Relaxed structures: Pnma AlO2H(100) on P42/mnm SnO2(110)

5 cells of AlO2H(100) on 3 of SnO2(110), with [02-1] along [1-11]; the film is strained by +4.2% and +0.4% in the plane and −1.0% along its normal. The learned potential PET-MAD placed the film on the substrate, for up to three pairs of terminations. DFT then relaxed up to 6 Å on each side of the interface, with the rest of the substrate held and the rest of the film rigid, and the same atoms of each slab alone.

The interface (40 Al, 40 H, 152 O and 36 Sn atoms), relaxed in r2SCAN+rVV10:
268
Lattice="3.2048 6.7203 0 -6.4097 6.7203 0 0 0 51.84" pbc="T T F"
O -0.001 0 6.756
O -3.206 6.721 6.756
O -0.001 6.721 6.756
O -1.602 2.111 7.929
O -1.603 4.6 7.926
O 1.602 4.6 7.926
Sn -4.808 6.716 7.921
Sn -1.603 6.716 7.921
Sn 1.602 6.716 7.921
O -4.807 8.831 7.929
O -1.602 8.831 7.929
O -1.603 11.32 7.926
Sn -0.001 3.356 8.191
Sn -3.206 10.076 8.191
Sn -0.001 10.076 8.191
O -3.203 6.716 9.369
O 0.001 6.716 9.369
O -3.203 13.437 9.369
O 0 3.359 10.184
O -3.205 10.08 10.184
O 0 10.08 10.184
Sn -3.205 6.718 11.415
Sn 0 6.718 11.415
Sn -3.205 13.438 11.415
Sn -1.603 3.358 11.504
Sn 1.602 3.358 11.504
O -4.807 5.403 11.463
O -1.603 5.403 11.463
O 1.602 5.403 11.463
O -4.807 8.033 11.462
O -1.602 8.033 11.462
O 1.603 8.033 11.462
Sn -1.603 10.078 11.504
O -3.205 3.36 12.761
O 0 3.36 12.761
O -3.205 10.08 12.761
O 0 0 13.509
O -3.205 6.72 13.509
O 0 6.72 13.509
O -1.602 2.054 14.815
Sn -3.205 3.36 14.815
Sn 0 3.36 14.815
O -1.602 4.666 14.815
O 1.602 4.666 14.815
Sn -4.807 6.72 14.815
Sn -1.602 6.72 14.815
Sn 1.602 6.72 14.815
O -4.807 8.774 14.815
O -1.602 8.774 14.815
Sn -3.205 10.08 14.815
O -1.602 11.386 14.815
O 0 0 16.121
O -3.205 6.72 16.121
O 0 6.72 16.121
O -3.205 3.36 16.869
O 0 3.36 16.869
O -3.205 10.08 16.869
Sn 0 0 18.175
Sn -1.602 3.36 18.175
Sn 1.602 3.36 18.175
O -4.807 5.414 18.175
O -1.602 5.414 18.175
O 1.602 5.414 18.175
Sn -3.205 6.72 18.175
Sn 0 6.72 18.175
O -4.807 8.026 18.175
O -1.602 8.026 18.175
O 1.602 8.026 18.175
Sn -1.602 10.08 18.175
O -3.205 3.36 19.481
O 0 3.36 19.481
O -3.205 10.08 19.481
O 0 0 20.229
O -3.205 6.72 20.229
O 0 6.72 20.229
O -1.612 2.043 21.489
Sn -0.016 3.352 21.55
O -1.606 4.673 21.508
O 1.603 4.656 21.534
Sn -1.613 6.722 21.519
Sn 1.601 6.712 21.482
O -1.594 8.775 21.529
Sn -3.196 10.081 21.506
Sn -3.189 3.356 21.578
Sn -4.799 6.722 21.556
O -4.798 8.773 21.551
O -1.593 11.388 21.558
O -0.045 0.064 22.805
O 0.009 6.728 22.802
O -3.179 6.67 22.865
O -3.152 10.063 23.54
O -0.084 3.376 23.585
O -3.117 3.291 23.659
O 1.626 5.412 24.729
O -4.824 7.976 24.73
O -4.875 5.443 24.81
Sn 0.005 6.682 24.798
Sn 3.182 6.728 24.832
O -1.589 7.972 24.836
Sn -4.755 10.021 24.765
Sn -1.592 10.063 24.898
Sn -3.243 6.711 24.953
Sn -1.581 3.381 25.176
O -1.562 5.468 25.159
O 1.531 7.967 25.268
O 0.242 3.134 26.106
O -3.369 3.892 26.16
O -3.185 9.947 26.188
H 0.643 4.445 26.729
O -3.663 7.255 27.078
H -2.725 12.209 27.137
O -3.143 13.099 27.059
O 0.546 5.364 27.152
O -1.076 8.707 27.398
O -1.565 3.51 27.542
H -3.234 6.515 27.621
H -1.054 2.704 27.756
H -0.755 7.87 27.788
Al -3.392 3.602 28.046
Al -2.783 9.19 27.95
Al -5.314 7.71 28.193
Al 1.648 6.419 28.279
Al -0.857 5.082 28.362
O -1.934 10.755 28.55
O -2.612 5.418 28.612
O -4.517 9.283 28.59
O -0.682 1.298 28.665
O -0.064 6.741 28.845
O 2.23 5.281 29.527
O -4.867 6.648 29.565
O -2.358 8.068 29.624
O -0.308 3.998 29.687
O 0.278 9.414 29.655
Al -2.41 11.72 30.041
Al -1.171 2.377 30.139
Al 1.449 3.656 30.059
Al -3.1 6.424 30.103
Al -0.597 7.846 30.155
H -3.459 3.93 30.605
H -2.85 9.261 30.552
H 1.636 6.611 30.744
H -5.416 7.918 30.687
H -0.892 5.277 30.759
O -3.891 4.77 30.937
O -3.24 10.128 30.912
O 0.608 2.063 30.956
O -1.364 6.108 30.997
O 1.257 7.477 30.996
O -1.472 2.941 31.969
O 1.092 4.285 31.969
O -3.395 6.973 31.969
O -0.831 8.317 31.969
O -2.754 12.349 31.969
H -1.873 3.806 32.269
H 0.691 5.15 32.269
H -3.796 7.838 32.269
H -1.232 9.182 32.269
H -3.154 13.214 32.269
Al 0.29 2.639 32.812
Al -4.197 5.327 32.812
Al -1.633 6.671 32.812
Al 0.931 8.016 32.812
Al -3.556 10.704 32.812
O -0.509 1.008 33.3
O -2.432 5.04 33.3
O 0.131 6.385 33.3
O -4.355 9.073 33.3
O -1.791 10.417 33.3
O -0.183 3.702 34.269
O 2.381 5.046 34.269
O -4.669 6.39 34.269
O -2.106 7.734 34.269
O 0.458 9.078 34.269
Al -1.947 3.986 34.76
Al 0.617 5.33 34.76
Al 3.18 6.674 34.76
Al -3.87 8.018 34.76
Al -1.306 9.362 34.76
H 0.382 2.458 35.304
H -4.105 5.146 35.304
H -1.541 6.49 35.304
H 1.023 7.834 35.304
H -3.464 10.522 35.304
O -3.708 4.282 35.606
O -1.144 5.626 35.606
O 1.42 6.97 35.606
O -5.63 8.314 35.606
O -3.067 9.658 35.606
O -1.639 3.414 36.607
O 0.925 4.758 36.607
O -3.562 7.446 36.607
O -0.998 8.79 36.607
O -2.921 12.822 36.607
H -1.239 2.548 36.906
H 1.324 3.892 36.906
H -3.162 6.58 36.906
H -0.599 7.924 36.906
H -2.522 11.956 36.906
Al -3.401 3.715 37.454
Al -0.837 5.059 37.454
Al 1.727 6.403 37.454
Al -5.324 7.747 37.454
Al -2.76 9.091 37.454
O -0.678 1.312 37.954
O -2.6 5.345 37.954
O -0.037 6.689 37.954
O -4.523 9.377 37.954
O -1.96 10.721 37.954
O -0.36 4.002 38.914
O 2.204 5.346 38.914
O -4.847 6.69 38.914
O -2.283 8.034 38.914
O 0.281 9.378 38.914
Al -1.16 2.371 39.409
Al 1.404 3.715 39.409
Al -3.083 6.404 39.409
Al -0.519 7.748 39.409
Al -2.442 11.78 39.409
H -3.481 3.894 39.949
H -0.917 5.239 39.949
H 1.647 6.582 39.949
H -5.404 7.927 39.949
H -2.84 9.271 39.949
O 0.605 2.07 40.252
O -3.882 4.758 40.252
O -1.318 6.102 40.252
O 1.246 7.446 40.252
O -3.241 10.134 40.252
O -1.462 2.931 41.257
O 1.102 4.275 41.257
O -3.385 6.963 41.257
O -0.821 8.307 41.257
O -2.744 12.339 41.257
H -1.876 3.783 41.54
H 0.687 5.128 41.54
H -3.799 7.816 41.54
H -1.236 9.16 41.54
H -3.158 13.192 41.54
Al 0.295 2.632 42.121
Al -4.192 5.321 42.121
Al -1.628 6.665 42.121
Al 0.936 8.009 42.121
Al -3.551 10.697 42.121
O -0.501 1 42.578
O -2.424 5.032 42.578
O 0.14 6.377 42.578
O -4.347 9.065 42.578
O -1.783 10.409 42.578
O -0.17 3.65 43.58
O -4.657 6.338 43.58
O -2.093 7.682 43.58
O 0.471 9.026 43.58
O -4.016 11.714 43.58
Al -1.956 3.996 43.982
Al 0.608 5.34 43.982
Al 3.172 6.684 43.982
Al -3.879 8.028 43.982
Al -1.315 9.372 43.982
O -3.568 3.99 44.987
O -1.004 5.334 44.987
O 1.56 6.678 44.987
O -5.491 8.022 44.987
O -2.927 9.366 44.987
H 0.491 2.164 45.066
H -3.996 4.852 45.066
H -1.432 6.196 45.066
H 1.132 7.54 45.066
H -3.355 10.229 45.066

The strained slab of Pnma AlO2H(100) alone (40 Al, 40 H and 80 O atoms), relaxed in r2SCAN+rVV10:
160
Lattice="3.2048 6.7203 0 -6.4097 6.7203 0 0 0 32" pbc="T T F"
H 1.174 4.241 6.942
H -0.742 8.265 6.964
H -1.351 2.823 7.127
H -3.288 6.877 7.067
H -2.638 12.242 7.091
O -1.781 3.681 7.225
O 0.758 5.07 7.196
O -3.714 7.729 7.213
O -1.162 9.097 7.202
O -3.068 13.096 7.221
Al -3.391 3.675 8.232
Al -0.829 5.019 8.234
Al 1.735 6.363 8.233
Al -5.314 7.705 8.233
Al -2.754 9.05 8.233
O -0.688 1.322 8.643
O -2.612 5.354 8.643
O -0.042 6.689 8.66
O -4.531 9.378 8.653
O -1.967 10.726 8.652
O -0.356 3.979 9.632
O 2.209 5.322 9.631
O -4.843 6.667 9.634
O -2.278 8.013 9.632
O 0.285 9.355 9.632
Al -1.154 2.35 10.095
Al 1.41 3.694 10.091
Al -3.077 6.384 10.092
Al -0.513 7.726 10.093
Al -2.436 11.758 10.095
H -3.468 3.886 10.686
H -0.904 5.231 10.687
H 1.657 6.572 10.686
H -5.39 7.917 10.687
H -2.827 9.262 10.686
O 0.603 2.051 10.958
O -3.881 4.741 10.958
O -1.322 6.084 10.96
O 1.246 7.428 10.959
O -3.242 10.116 10.959
O -1.464 2.916 11.964
O 1.1 4.26 11.964
O -3.387 6.948 11.964
O -0.823 8.292 11.964
O -2.746 12.324 11.964
H -1.864 3.781 12.263
H 0.7 5.125 12.263
H -3.787 7.813 12.263
H -1.223 9.157 12.263
H -3.146 13.189 12.263
Al 0.298 2.614 12.806
Al -4.188 5.302 12.806
Al -1.624 6.646 12.806
Al 0.939 7.99 12.806
Al -3.547 10.678 12.806
O -0.501 0.983 13.294
O -2.424 5.015 13.294
O 0.14 6.359 13.294
O -4.347 9.047 13.294
O -1.783 10.392 13.294
O -0.174 3.677 14.263
O 2.39 5.021 14.263
O -4.661 6.365 14.263
O -2.097 7.709 14.263
O 0.467 9.053 14.263
Al -1.939 3.961 14.754
Al 0.625 5.305 14.754
Al -3.862 7.993 14.754
Al -1.298 9.337 14.754
Al -3.221 13.369 14.754
H 0.391 2.433 15.298
H -4.096 5.121 15.298
H -1.532 6.465 15.298
H 1.032 7.809 15.298
H -3.455 10.497 15.298
O -3.699 4.256 15.601
O -1.135 5.6 15.601
O 1.429 6.944 15.601
O -5.622 8.289 15.601
O -3.058 9.633 15.601
O -1.63 3.389 16.601
O 0.933 4.733 16.601
O -3.553 7.421 16.601
O -0.99 8.765 16.601
O -2.912 12.797 16.601
H -1.231 2.523 16.9
H 1.333 3.867 16.9
H -3.154 6.555 16.9
H -0.59 7.899 16.9
H -2.513 11.931 16.9
Al -3.393 3.69 17.448
Al -0.829 5.034 17.448
Al 1.735 6.378 17.448
Al -5.315 7.722 17.448
Al -2.752 9.066 17.448
O -0.669 1.287 17.948
O -2.592 5.319 17.948
O -0.028 6.663 17.948
O -4.515 9.351 17.948
O -1.951 10.696 17.948
O -0.351 3.976 18.909
O 2.212 5.321 18.909
O -4.838 6.665 18.909
O -2.274 8.009 18.909
O 0.29 9.353 18.909
Al -1.151 2.346 19.403
Al 1.412 3.69 19.403
Al -3.074 6.378 19.403
Al -0.51 7.722 19.403
Al -2.433 11.755 19.403
H -3.472 3.869 19.943
H -0.908 5.213 19.943
H 1.655 6.557 19.943
H -5.395 7.901 19.943
H -2.831 9.245 19.943
O 0.614 2.045 20.246
O -3.873 4.733 20.246
O -1.309 6.077 20.246
O 1.255 7.421 20.246
O -3.232 10.109 20.246
O -1.454 2.906 21.251
O 1.11 4.25 21.251
O -3.377 6.938 21.251
O -0.813 8.282 21.251
O -2.736 12.314 21.251
H -1.868 3.758 21.535
H 0.696 5.102 21.535
H -3.791 7.79 21.535
H -1.227 9.134 21.535
H -3.15 13.167 21.535
Al 0.304 2.607 22.115
Al -4.183 5.295 22.115
Al -1.619 6.639 22.115
Al 0.945 7.983 22.115
Al -3.542 10.671 22.115
O -0.492 0.975 22.573
O -2.415 5.007 22.573
O 0.149 6.351 22.573
O -4.338 9.04 22.573
O -1.774 10.384 22.573
O -0.161 3.625 23.575
O -4.648 6.313 23.575
O -2.084 7.657 23.575
O 0.48 9.001 23.575
O -4.007 11.689 23.575
Al -1.947 3.971 23.976
Al 0.616 5.315 23.976
Al -3.87 8.003 23.976
Al -1.306 9.347 23.976
Al -3.229 13.379 23.976
O -3.559 3.965 24.981
O -0.995 5.309 24.981
O 1.569 6.653 24.981
O -5.482 7.997 24.981
O -2.918 9.341 24.981
H 0.499 2.139 25.06
H -3.988 4.827 25.06
H -1.424 6.171 25.06
H 1.14 7.515 25.06
H -3.347 10.203 25.06
